Relaxed surfaces of Ag42Rb5 (Cmmm)

Miller indices refer to the conventional cell with roughly a = 8.2 Å, b = 5.7 Å, c = 49.8 Å. A slab's termination, or an adsorbate's site, needn't be the most stable one. Unless it was free, the lattice is the bulk crystal's, which may come from another functional.

A (001) slab (42 Ag and 5 Rb atoms), relaxed in r2SCAN+rVV10 with the first 40 atoms held:
47
Lattice="4.9854 0 0 -1.6813 4.6934 0 0 0 61.6575" pbc="T T F"
Rb 1.652 2.347 15.88
Rb 0 0 19.976
Ag 2.493 0 22.478
Ag -0.841 2.347 22.478
Ag 0 0 23.821
Ag 1.652 2.347 23.795
Ag 2.493 0 25.317
Ag -0.841 2.347 25.317
Ag 0 0 26.733
Ag 1.652 2.347 26.726
Ag 2.493 0 28.188
Ag -0.841 2.347 28.188
Ag 0 0 29.623
Ag 1.652 2.347 29.622
Ag 2.493 0 31.071
Ag -0.841 2.347 31.071
Ag 0 0 32.511
Ag 1.652 2.347 32.512
Ag 2.493 0 33.957
Ag -0.841 2.347 33.957
Ag 0 0 35.4
Ag 1.652 2.347 35.4
Ag 2.493 0 36.842
Ag -0.841 2.347 36.842
Ag 0 0 38.283
Ag 1.652 2.347 38.283
Ag 2.493 0 39.727
Ag -0.841 2.347 39.727
Ag 0 0 41.172
Ag 1.652 2.347 41.172
Ag 2.493 0 42.613
Ag -0.841 2.347 42.613
Ag 0 0 44.061
Ag 1.652 2.347 44.061
Ag 2.493 0 45.496
Ag -0.841 2.347 45.496
Ag 0 0 46.95
Ag 1.652 2.347 46.958
Ag 2.493 0 48.367
Ag -0.841 2.347 48.367
Rb 1.652 2.347 7.959
Rb 0 0 11.897
Ag 0 0 49.858
Ag 1.652 2.347 49.889
Ag 2.493 0 51.208
Ag -0.841 2.347 51.208
Rb 0 0 53.651

A (112) slab (126 Ag and 15 Rb atoms), relaxed in r2SCAN+rVV10 with the first 91 atoms held:
141
Lattice="4.9854 0 0 -1.6228 50.7296 0 0 0 33.2093" pbc="T T F"
Ag 4.086 5.465 12.209
Ag -0.87 44.421 12.38
Ag 1.593 6.902 12.48
Ag 0.782 32.706 12.562
Ag 1.623 45.839 12.647
Ag 4.086 8.287 12.74
Ag 3.275 34 12.806
Rb -0.059 21.891 12.914
Ag -0.87 47.256 12.914
Ag 1.593 9.783 13.022
Ag 0.782 35.496 13.088
Ag 1.623 48.673 13.181
Ag 4.086 11.076 13.266
Ag 3.275 36.881 13.348
Ag -0.87 50.091 13.448
Ag 0.782 38.317 13.619
Ag 3.246 0.782 13.715
Ag 3.275 39.727 13.884
Ag 0.753 2.198 13.982
Ag 3.246 3.621 14.25
Ag 0.782 41.15 14.152
Rb -0.059 29.813 14.406
Ag 3.275 42.567 14.419
Ag 0.753 5.031 14.515
Rb 1.593 17.56 14.486
Ag 0.782 43.986 14.686
Ag 3.246 6.46 14.784
Ag 2.434 32.272 14.868
Ag 0.753 7.852 15.047
Ag 3.275 45.405 14.953
Ag -0.059 33.592 15.117
Ag 0.782 46.822 15.22
Ag 3.246 9.322 15.323
Ag 2.434 35.061 15.394
Ag 3.275 48.238 15.487
Ag 0.753 10.642 15.572
Ag -0.059 36.453 15.656
Ag 0.782 49.657 15.754
Ag 2.434 37.883 15.925
Ag 4.898 0.347 16.021
Rb 3.246 13.101 16.035
Rb 1.593 25.353 15.954
Ag -0.059 39.293 16.191
Ag 2.405 1.764 16.288
Ag 2.434 40.716 16.458
Ag -0.088 3.187 16.556
Ag -0.059 42.132 16.725
Ag 2.405 4.597 16.821
Ag 2.434 43.552 16.992
Ag -0.088 6.033 17.092
Ag -0.899 31.837 17.175
Ag -0.059 44.971 17.26
Ag 2.405 7.418 17.353
Ag 1.593 33.131 17.418
Rb 3.246 21.023 17.526
Ag 2.434 46.387 17.526
Ag -0.088 8.914 17.634
Ag -0.899 34.627 17.7
Ag -0.059 47.804 17.793
Ag 2.405 10.208 17.878
Ag 1.593 36.012 17.961
Ag 2.434 49.223 18.06
Ag -0.899 37.449 18.231
Ag -0.059 50.643 18.328
Ag 1.593 38.858 18.497
Ag 4.057 1.33 18.594
Ag -0.899 40.282 18.765
Ag 1.564 2.752 18.862
Rb 3.246 28.945 19.018
Ag 1.593 41.698 19.031
Ag 4.057 4.163 19.128
Rb -0.088 16.692 19.099
Ag -0.899 43.118 19.299
Ag 1.564 5.592 19.397
Ag 0.753 31.403 19.481
Ag 1.593 44.537 19.566
Ag 4.057 6.984 19.659
Ag 3.246 32.723 19.729
Ag -0.899 45.953 19.832
Ag 1.564 8.453 19.936
Ag 0.753 34.193 20.006
Ag 1.593 47.37 20.099
Ag 4.057 9.774 20.184
Ag 3.246 35.585 20.268
Ag -0.899 48.789 20.366
Ag 0.753 37.014 20.537
Rb 1.564 12.232 20.647
Rb -0.088 24.485 20.566
Ag 1.593 50.208 20.634
Ag 3.246 38.425 20.803
Ag 0.724 0.895 20.9
Ag 2.631 33.851 8.057
Ag 0.107 35.116 8.27
Ag 2.534 36.574 8.488
Ag 0.018 37.923 8.747
Ag 2.491 39.324 9.014
Ag -0.012 40.71 9.273
Ag 2.474 42.112 9.54
Rb 1.723 30.822 9.692
Ag -0.024 43.507 9.803
Ag 2.463 44.906 10.071
Ag -0.769 33.222 10.264
Ag -0.033 46.312 10.343
Ag 1.684 34.531 10.547
Ag 2.458 47.72 10.61
Ag -0.843 36.01 10.804
Ag -0.037 49.13 10.875
Ag 1.637 37.387 11.059
Ag 2.455 50.545 11.143
Ag -0.864 38.808 11.323
Ag 1.587 1.224 11.407
Rb 3.225 26.26 11.39
Ag 1.623 40.207 11.586
Ag 4.081 2.637 11.673
Ag 1.59 4.06 11.939
Ag -0.874 41.615 11.851
Ag 1.619 43.026 12.117
Ag 0.757 39.844 21.074
Ag 3.215 2.294 21.164
Ag 3.252 41.257 21.341
Ag 0.717 3.695 21.427
Ag 0.762 42.669 21.604
Ag 3.203 5.121 21.696
Ag 3.254 44.082 21.872
Ag 0.703 6.495 21.955
Rb 1.668 20.163 22.082
Ag 0.759 45.493 22.138
Ag 3.172 7.994 22.205
Ag 3.251 46.902 22.405
Ag 0.648 9.292 22.47
Ag 0.755 48.309 22.67
Ag 3.241 49.712 22.937
Ag 2.363 0.376 23.208
Ag 4.845 1.778 23.477
Ag 2.341 3.16 23.736
Rb 3.409 15.784 23.66
Ag 4.812 4.558 24.004
Ag 2.291 5.902 24.269
Ag 4.705 7.357 24.492
Ag 2.167 8.617 24.694
Rb 4.467 11.041 25.211

A (111) slab (126 Ag and 15 Rb atoms), relaxed in r2SCAN+rVV10 with the first 70 atoms held:
141
Lattice="4.9854 0 0 1.6813 50.0741 0 0 0 31.2644" pbc="T T F"
Ag 2.434 4.426 12.174
Ag 4.927 5.868 12.309
Ag 2.434 7.296 12.444
Ag 4.927 8.744 12.58
Ag 5.768 34.234 12.623
Ag 2.434 10.155 12.713
Ag 3.275 35.545 12.746
Ag 4.927 11.643 12.853
Ag 5.768 37.06 12.889
Ag 2.434 12.981 12.979
Ag 3.275 38.463 13.021
Rb 4.927 15.472 13.213
Ag 5.768 39.918 13.158
Ag 3.275 41.347 13.292
Ag 5.768 42.789 13.428
Ag 3.275 44.224 13.563
Ag 5.768 45.662 13.699
Ag 3.275 47.099 13.834
Rb 4.927 23.497 13.969
Ag 5.768 48.534 13.969
Ag 3.275 49.97 14.104
Ag 4.086 1.333 14.239
Ag 1.593 2.771 14.375
Ag 4.086 4.206 14.51
Ag 1.593 5.648 14.646
Rb 4.927 31.523 14.725
Ag 4.086 7.076 14.78
Ag 1.593 8.532 14.917
Ag 4.086 9.935 15.049
Ag 2.434 34.014 14.959
Ag 4.927 35.351 15.085
Ag 1.593 11.45 15.192
Ag 2.434 36.84 15.225
Ag 4.086 12.761 15.315
Ag 4.927 38.25 15.358
Ag 2.434 39.698 15.494
Ag 4.927 41.127 15.629
Ag 2.434 42.569 15.764
Rb 1.593 19.33 15.934
Ag 4.927 44.003 15.899
Ag 2.434 45.442 16.035
Ag 4.927 46.879 16.17
Ag 2.434 48.314 16.305
Ag 4.927 49.75 16.44
Ag 0.753 1.113 16.576
Ag 3.246 2.552 16.711
Rb 1.593 27.225 16.677
Ag 0.753 3.986 16.846
Ag 3.246 5.428 16.982
Ag 0.753 6.856 17.116
Ag 3.246 8.305 17.253
Ag 4.086 33.794 17.295
Ag 0.753 9.715 17.386
Ag 1.593 35.105 17.419
Ag 3.246 11.204 17.526
Ag 4.086 36.62 17.561
Ag 0.753 12.541 17.652
Ag 1.593 38.023 17.694
Ag 4.086 39.479 17.831
Rb 3.246 15.032 17.886
Ag 1.593 40.907 17.965
Ag 4.086 42.349 18.101
Ag 1.593 43.784 18.236
Ag 4.086 45.222 18.371
Ag 1.593 46.659 18.507
Rb 3.246 23.057 18.642
Ag 4.086 48.095 18.642
Ag 6.579 49.53 18.777
Ag 2.405 0.893 18.912
Ag 4.898 2.331 19.048
Ag 2.632 34.966 8.032
Ag 5.093 36.247 8.127
Ag 2.534 37.718 8.21
Ag 5.002 39.086 8.345
Ag 2.488 40.505 8.483
Ag 4.969 41.91 8.614
Ag 2.467 43.33 8.751
Ag 4.953 44.744 8.887
Ag 2.454 46.159 9.023
Ag 4.944 47.581 9.159
Ag 2.45 49.003 9.297
Ag 3.261 0.352 9.429
Ag 0.769 1.778 9.563
Ag 3.265 3.196 9.694
Ag 0.775 4.617 9.829
Ag 3.27 6.045 9.96
Rb 1.736 32.1 9.953
Ag 0.781 7.457 10.093
Ag 3.282 8.882 10.221
Ag 0.803 10.263 10.339
Ag 4.221 34.542 10.284
Ag 1.687 35.872 10.448
Ag 3.342 11.726 10.521
Ag 4.143 37.369 10.568
Ag 0.877 13.015 10.668
Ag 1.637 38.763 10.696
Ag 4.12 40.205 10.828
Ag 1.62 41.622 10.961
Ag 4.107 43.054 11.096
Ag 1.612 44.482 11.232
Rb 2.894 19.789 11.357
Ag 4.104 45.911 11.367
Ag 1.612 47.339 11.503
Ag 4.105 48.772 11.636
Ag 4.917 0.13 11.774
Ag 2.424 1.561 11.907
Ag 4.92 2.993 12.042
Rb 3.177 27.657 12.049
Ag 2.408 3.746 19.181
Ag 4.898 5.181 19.315
Ag 2.4 6.597 19.447
Rb 2.837 31.343 19.415
Ag 4.886 8.045 19.585
Ag 5.556 33.844 19.649
Ag 2.386 9.438 19.715
Ag 4.855 10.953 19.826
Ag 3.112 35.109 19.784
Ag 2.33 12.274 19.973
Ag 5.677 36.572 19.954
Ag 3.21 37.937 20.063
Ag 5.721 39.357 20.191
Ag 3.237 40.76 20.32
Ag 5.737 42.183 20.451
Rb 4.586 18.831 20.629
Ag 3.248 43.6 20.584
Ag 5.745 45.021 20.714
Ag 3.253 46.444 20.849
Ag 5.744 47.867 20.983
Ag 3.251 49.291 21.118
Rb 4.718 26.821 21.242
Ag 4.06 0.638 21.251
Ag 1.56 2.055 21.392
Ag 4.047 3.469 21.53
Ag 1.545 4.887 21.663
Ag 4.027 6.288 21.796
Ag 1.514 7.704 21.933
Ag 3.978 9.069 22.074
Ag 1.408 10.537 22.163
Ag 3.857 11.814 22.245
Rb 1.181 14.273 22.564
Rb 1.749 22.607 23.099

A (112) slab (126 Ag and 15 Rb atoms), relaxed in r2SCAN+rVV10 with the first 91 atoms held:
141
Lattice="4.9854 0 0 -1.6228 50.7296 0 0 0 33.2093" pbc="T T F"
Ag 4.086 5.465 12.209
Ag -0.87 44.421 12.38
Ag 1.593 6.902 12.48
Ag 0.782 32.706 12.562
Ag 1.623 45.839 12.647
Ag 4.086 8.287 12.74
Ag 3.275 34 12.806
Rb -0.059 21.891 12.914
Ag -0.87 47.256 12.914
Ag 1.593 9.783 13.022
Ag 0.782 35.496 13.088
Ag 1.623 48.673 13.181
Ag 4.086 11.076 13.266
Ag 3.275 36.881 13.348
Ag -0.87 50.091 13.448
Ag 0.782 38.317 13.619
Ag 3.246 0.782 13.715
Ag 3.275 39.727 13.884
Ag 0.753 2.198 13.982
Ag 3.246 3.621 14.25
Ag 0.782 41.15 14.152
Rb -0.059 29.813 14.406
Ag 3.275 42.567 14.419
Ag 0.753 5.031 14.515
Rb 1.593 17.56 14.486
Ag 0.782 43.986 14.686
Ag 3.246 6.46 14.784
Ag 2.434 32.272 14.868
Ag 0.753 7.852 15.047
Ag 3.275 45.405 14.953
Ag -0.059 33.592 15.117
Ag 0.782 46.822 15.22
Ag 3.246 9.322 15.323
Ag 2.434 35.061 15.394
Ag 3.275 48.238 15.487
Ag 0.753 10.642 15.572
Ag -0.059 36.453 15.656
Ag 0.782 49.657 15.754
Ag 2.434 37.883 15.925
Ag 4.898 0.347 16.021
Rb 3.246 13.101 16.035
Rb 1.593 25.353 15.954
Ag -0.059 39.293 16.191
Ag 2.405 1.764 16.288
Ag 2.434 40.716 16.458
Ag -0.088 3.187 16.556
Ag -0.059 42.132 16.725
Ag 2.405 4.597 16.821
Ag 2.434 43.552 16.992
Ag -0.088 6.033 17.092
Ag -0.899 31.837 17.175
Ag -0.059 44.971 17.26
Ag 2.405 7.418 17.353
Ag 1.593 33.131 17.418
Rb 3.246 21.023 17.526
Ag 2.434 46.387 17.526
Ag -0.088 8.914 17.634
Ag -0.899 34.627 17.7
Ag -0.059 47.804 17.793
Ag 2.405 10.208 17.878
Ag 1.593 36.012 17.961
Ag 2.434 49.223 18.06
Ag -0.899 37.449 18.231
Ag -0.059 50.643 18.328
Ag 1.593 38.858 18.497
Ag 4.057 1.33 18.594
Ag -0.899 40.282 18.765
Ag 1.564 2.752 18.862
Rb 3.246 28.945 19.018
Ag 1.593 41.698 19.031
Ag 4.057 4.163 19.128
Rb -0.088 16.692 19.099
Ag -0.899 43.118 19.299
Ag 1.564 5.592 19.397
Ag 0.753 31.403 19.481
Ag 1.593 44.537 19.566
Ag 4.057 6.984 19.659
Ag 3.246 32.723 19.729
Ag -0.899 45.953 19.832
Ag 1.564 8.453 19.936
Ag 0.753 34.193 20.006
Ag 1.593 47.37 20.099
Ag 4.057 9.774 20.184
Ag 3.246 35.585 20.268
Ag -0.899 48.789 20.366
Ag 0.753 37.014 20.537
Rb 1.564 12.232 20.647
Rb -0.088 24.485 20.566
Ag 1.593 50.208 20.634
Ag 3.246 38.425 20.803
Ag 0.724 0.895 20.9
Ag 2.633 33.849 8.059
Ag 0.109 35.116 8.269
Ag 2.535 36.573 8.487
Rb 1.694 22.478 8.581
Ag 0.019 37.923 8.747
Ag 2.491 39.323 9.014
Ag -0.011 40.709 9.273
Ag 2.474 42.112 9.54
Rb 1.741 30.814 9.701
Ag -0.024 43.507 9.803
Rb 3.875 18.133 10.081
Ag 2.463 44.907 10.071
Ag -0.764 33.22 10.263
Ag -0.033 46.312 10.343
Ag 1.686 34.531 10.547
Ag 2.458 47.72 10.61
Ag -0.842 36.009 10.804
Ag -0.037 49.13 10.875
Ag 1.639 37.387 11.059
Ag 2.455 50.545 11.142
Rb 3.659 26.225 11.29
Ag -0.863 38.808 11.322
Ag 1.587 1.224 11.407
Ag 1.623 40.207 11.585
Ag 4.081 2.637 11.673
Ag 1.59 4.06 11.939
Ag -0.874 41.615 11.851
Ag 1.619 43.026 12.117
Ag 0.757 39.843 21.073
Ag 3.214 2.294 21.164
Ag 3.252 41.257 21.34
Ag 0.715 3.697 21.427
Ag 0.762 42.668 21.603
Ag 3.201 5.123 21.697
Ag 3.253 44.081 21.872
Ag 0.701 6.5 21.955
Ag 0.759 45.491 22.138
Ag 3.167 7.998 22.205
Ag 3.25 46.9 22.404
Ag 0.64 9.303 22.474
Ag 0.754 48.305 22.669
Ag 3.239 49.707 22.936
Ag 2.36 0.369 23.207
Ag 4.841 1.77 23.475
Ag 2.335 3.151 23.734
Ag 4.803 4.546 24.003
Ag 2.278 5.888 24.27
Ag 4.688 7.338 24.491
Ag 2.147 8.6 24.694
Rb 4.469 10.899 25.33

A (111) slab (126 Ag and 15 Rb atoms), relaxed in r2SCAN+rVV10 with the first 90 atoms held:
141
Lattice="4.9854 0 0 1.6813 50.0741 0 0 0 33.2291" pbc="T T F"
Ag 2.434 4.426 12.174
Ag 4.927 5.868 12.309
Ag 2.434 7.296 12.444
Ag 4.927 8.744 12.58
Ag 5.768 34.234 12.623
Ag 2.434 10.155 12.713
Ag 3.275 35.545 12.746
Ag 4.927 11.643 12.853
Ag 5.768 37.06 12.889
Ag 2.434 12.981 12.979
Ag 3.275 38.463 13.021
Rb 4.927 15.472 13.213
Ag 5.768 39.918 13.158
Ag 3.275 41.347 13.292
Ag 5.768 42.789 13.428
Ag 3.275 44.224 13.563
Ag 5.768 45.662 13.699
Ag 3.275 47.099 13.834
Rb 4.927 23.497 13.969
Ag 5.768 48.534 13.969
Ag 3.275 49.97 14.104
Ag 4.086 1.333 14.239
Ag 1.593 2.771 14.375
Ag 4.086 4.206 14.51
Ag 1.593 5.648 14.646
Rb 4.927 31.523 14.725
Ag 4.086 7.076 14.78
Ag 1.593 8.532 14.917
Ag 4.086 9.935 15.049
Ag 2.434 34.014 14.959
Ag 4.927 35.351 15.085
Ag 1.593 11.45 15.192
Ag 2.434 36.84 15.225
Ag 4.086 12.761 15.315
Ag 4.927 38.25 15.358
Ag 2.434 39.698 15.494
Ag 4.927 41.127 15.629
Ag 2.434 42.569 15.764
Rb 1.593 19.33 15.934
Ag 4.927 44.003 15.899
Ag 2.434 45.442 16.035
Ag 4.927 46.879 16.17
Ag 2.434 48.314 16.305
Ag 4.927 49.75 16.44
Ag 0.753 1.113 16.576
Ag 3.246 2.552 16.711
Rb 1.593 27.225 16.677
Ag 0.753 3.986 16.846
Ag 3.246 5.428 16.982
Ag 0.753 6.856 17.116
Ag 3.246 8.305 17.253
Ag 4.086 33.794 17.295
Ag 0.753 9.715 17.386
Ag 1.593 35.105 17.419
Ag 3.246 11.204 17.526
Ag 4.086 36.62 17.561
Ag 0.753 12.541 17.652
Ag 1.593 38.023 17.694
Ag 4.086 39.479 17.831
Rb 3.246 15.032 17.886
Ag 1.593 40.907 17.965
Ag 4.086 42.349 18.101
Ag 1.593 43.784 18.236
Ag 4.086 45.222 18.371
Ag 1.593 46.659 18.507
Rb 3.246 23.057 18.642
Ag 4.086 48.095 18.642
Ag 6.579 49.53 18.777
Ag 2.405 0.893 18.912
Ag 4.898 2.331 19.048
Ag 2.405 3.766 19.183
Ag 4.898 5.208 19.318
Rb 3.246 31.083 19.397
Ag 2.405 6.636 19.453
Ag 4.898 8.092 19.59
Ag 5.738 33.574 19.632
Ag 2.405 9.495 19.722
Ag 3.246 34.911 19.758
Ag 4.898 11.01 19.865
Ag 5.738 36.4 19.898
Ag 2.405 12.321 19.988
Ag 3.246 37.81 20.031
Ag 5.738 39.259 20.167
Ag 3.246 40.687 20.301
Ag 5.738 42.129 20.437
Rb 4.898 18.89 20.606
Ag 3.246 43.563 20.572
Ag 5.738 45.002 20.708
Ag 3.246 46.439 20.843
Ag 5.738 47.875 20.978
Ag 2.632 34.967 8.032
Ag 5.093 36.247 8.127
Ag 2.534 37.718 8.21
Ag 5.002 39.086 8.345
Ag 2.487 40.505 8.482
Ag 4.968 41.909 8.614
Ag 2.466 43.329 8.751
Ag 4.953 44.743 8.887
Ag 2.454 46.158 9.022
Ag 4.944 47.58 9.159
Ag 2.45 49.002 9.297
Ag 3.261 0.351 9.429
Ag 0.769 1.777 9.562
Ag 3.265 3.195 9.694
Ag 0.775 4.615 9.829
Rb 1.727 32.101 9.94
Ag 3.271 6.043 9.959
Ag 0.782 7.453 10.092
Ag 3.284 8.879 10.22
Ag 0.805 10.257 10.337
Ag 4.219 34.543 10.285
Ag 1.686 35.871 10.448
Ag 3.345 11.72 10.52
Ag 4.142 37.369 10.568
Ag 0.88 13.006 10.669
Ag 1.637 38.762 10.696
Ag 4.12 40.204 10.827
Ag 1.62 41.622 10.961
Ag 4.107 43.053 11.097
Ag 1.612 44.482 11.232
Ag 4.104 45.91 11.367
Ag 1.612 47.339 11.503
Ag 4.105 48.771 11.636
Ag 4.917 0.13 11.774
Ag 2.424 1.56 11.907
Ag 4.92 2.992 12.042
Rb 3.169 27.707 12.082
Ag 3.249 49.296 21.117
Ag 4.061 0.649 21.25
Rb 4.81 26.76 21.282
Ag 1.565 2.07 21.387
Ag 4.054 3.488 21.522
Ag 1.555 4.911 21.659
Ag 4.04 6.315 21.794
Ag 1.529 7.733 21.934
Ag 3.997 9.096 22.081
Ag 1.434 10.564 22.187
Ag 3.88 11.834 22.29
Rb 1.181 14.317 22.575
Rb 1.592 22.632 23.261
Rb 3.35 18.366 25.019

A (110) slab (126 Ag and 15 Rb atoms), relaxed in r2SCAN+rVV10 with the first 47 atoms held:
141
Lattice="4.9854 0 0 0 49.8537 0 0 0 27.6334" pbc="T T F"
Ag 4.145 0 12.643
Ag 1.652 1.441 12.643
Ag 4.145 2.885 12.643
Ag 1.652 4.33 12.643
Ag 4.145 5.771 12.643
Ag 1.652 7.22 12.643
Ag 4.145 8.654 12.643
Ag 1.652 10.116 12.643
Ag 4.145 11.525 12.643
Ag 1.652 13.047 12.643
Ag 4.145 14.364 12.643
Rb 1.652 20.962 12.643
Rb 1.652 28.892 12.643
Ag 4.145 35.49 12.643
Ag 1.652 36.806 12.643
Ag 4.145 38.328 12.643
Ag 1.652 39.738 12.643
Ag 4.145 41.2 12.643
Ag 1.652 42.634 12.643
Ag 4.145 44.082 12.643
Ag 1.652 45.524 12.643
Ag 4.145 46.969 12.643
Ag 1.652 48.412 12.643
Ag 0.811 0 14.99
Ag 3.304 1.442 14.99
Ag 0.811 2.885 14.99
Ag 3.304 4.33 14.99
Ag 0.811 5.771 14.99
Ag 3.304 7.219 14.99
Ag 0.811 8.654 14.99
Ag 3.304 10.109 14.99
Ag 0.811 11.525 14.99
Ag 3.304 13.02 14.99
Ag 0.811 14.364 14.99
Rb 3.304 16.866 14.99
Rb 3.304 24.927 14.99
Rb 3.304 32.988 14.99
Ag 0.811 35.49 14.99
Ag 3.304 36.833 14.99
Ag 0.811 38.328 14.99
Ag 3.304 39.745 14.99
Ag 0.811 41.2 14.99
Ag 3.304 42.635 14.99
Ag 0.811 44.082 14.99
Ag 3.304 45.523 14.99
Ag 0.811 46.969 14.99
Ag 3.304 48.412 14.99
Ag 0.83 0 7.944
Ag 3.323 1.425 7.942
Ag 0.832 2.851 7.939
Ag 3.33 4.271 7.937
Ag 0.843 5.69 7.935
Ag 3.345 7.115 7.932
Ag 0.863 8.527 7.933
Ag 3.376 9.951 7.929
Ag 0.908 11.33 7.924
Ag 0.908 38.524 7.924
Ag 3.376 39.903 7.929
Ag 0.863 41.327 7.933
Ag 3.345 42.738 7.932
Ag 0.843 44.164 7.935
Ag 3.33 45.583 7.937
Ag 0.832 47.002 7.939
Ag 3.323 48.429 7.942
Ag 3.464 12.797 7.977
Ag 1 14.091 8.01
Ag 1 35.763 8.01
Ag 3.464 37.056 7.977
Rb 3.179 20.915 8.081
Rb 3.179 28.939 8.081
Ag 2.481 0 10.298
Ag 4.974 1.436 10.3
Ag 2.481 2.87 10.299
Ag 4.974 4.302 10.298
Ag 2.484 5.736 10.297
Ag 4.982 7.173 10.296
Ag 2.497 8.596 10.297
Ag 0.015 10.042 10.3
Ag 2.522 11.442 10.304
Ag 0.069 12.941 10.324
Ag 2.611 14.28 10.284
Rb 0.19 16.765 10.281
Rb 0.251 24.927 10.26
Rb 0.19 33.088 10.281
Ag 2.611 35.573 10.284
Ag 0.069 36.912 10.324
Ag 2.522 38.411 10.304
Ag 0.015 39.811 10.3
Ag 2.497 41.257 10.297
Ag 4.982 42.681 10.296
Ag 2.484 44.118 10.297
Ag 4.974 45.552 10.298
Ag 2.481 46.984 10.299
Ag 4.974 48.418 10.3
Ag 2.477 0 17.335
Ag 4.969 1.437 17.333
Ag 2.476 2.87 17.334
Ag 4.968 4.306 17.334
Ag 2.474 5.741 17.335
Ag 4.962 7.181 17.335
Ag 2.463 8.607 17.334
Ag 4.947 10.063 17.335
Ag 2.447 11.463 17.335
Ag 4.915 12.982 17.304
Ag 2.389 14.311 17.327
Ag 2.389 35.542 17.327
Ag 4.915 36.871 17.304
Ag 2.447 38.39 17.335
Ag 4.947 39.791 17.335
Ag 2.463 41.247 17.334
Ag 4.962 42.673 17.335
Ag 2.474 44.113 17.335
Ag 4.968 45.548 17.334
Ag 2.476 46.984 17.334
Ag 4.969 48.417 17.333
Rb 4.649 20.92 17.353
Rb 4.649 28.934 17.353
Rb 1.765 24.927 19.504
Ag 3.919 14.067 19.63
Ag 3.919 35.787 19.63
Ag 4.129 0 19.69
Ag 1.635 1.425 19.692
Ag 4.127 2.849 19.691
Ag 1.628 4.271 19.695
Ag 4.115 5.69 19.696
Ag 1.612 7.114 19.698
Ag 4.093 8.521 19.699
Ag 1.578 9.944 19.704
Ag 4.042 11.317 19.716
Ag 1.471 12.788 19.668
Rb 1.245 16.546 19.721
Rb 1.245 33.308 19.721
Ag 1.471 37.066 19.668
Ag 4.042 38.536 19.716
Ag 1.578 39.909 19.704
Ag 4.093 41.333 19.699
Ag 1.612 42.74 19.698
Ag 4.115 44.164 19.696
Ag 1.628 45.582 19.695
Ag 4.127 47.004 19.691
Ag 1.635 48.429 19.692
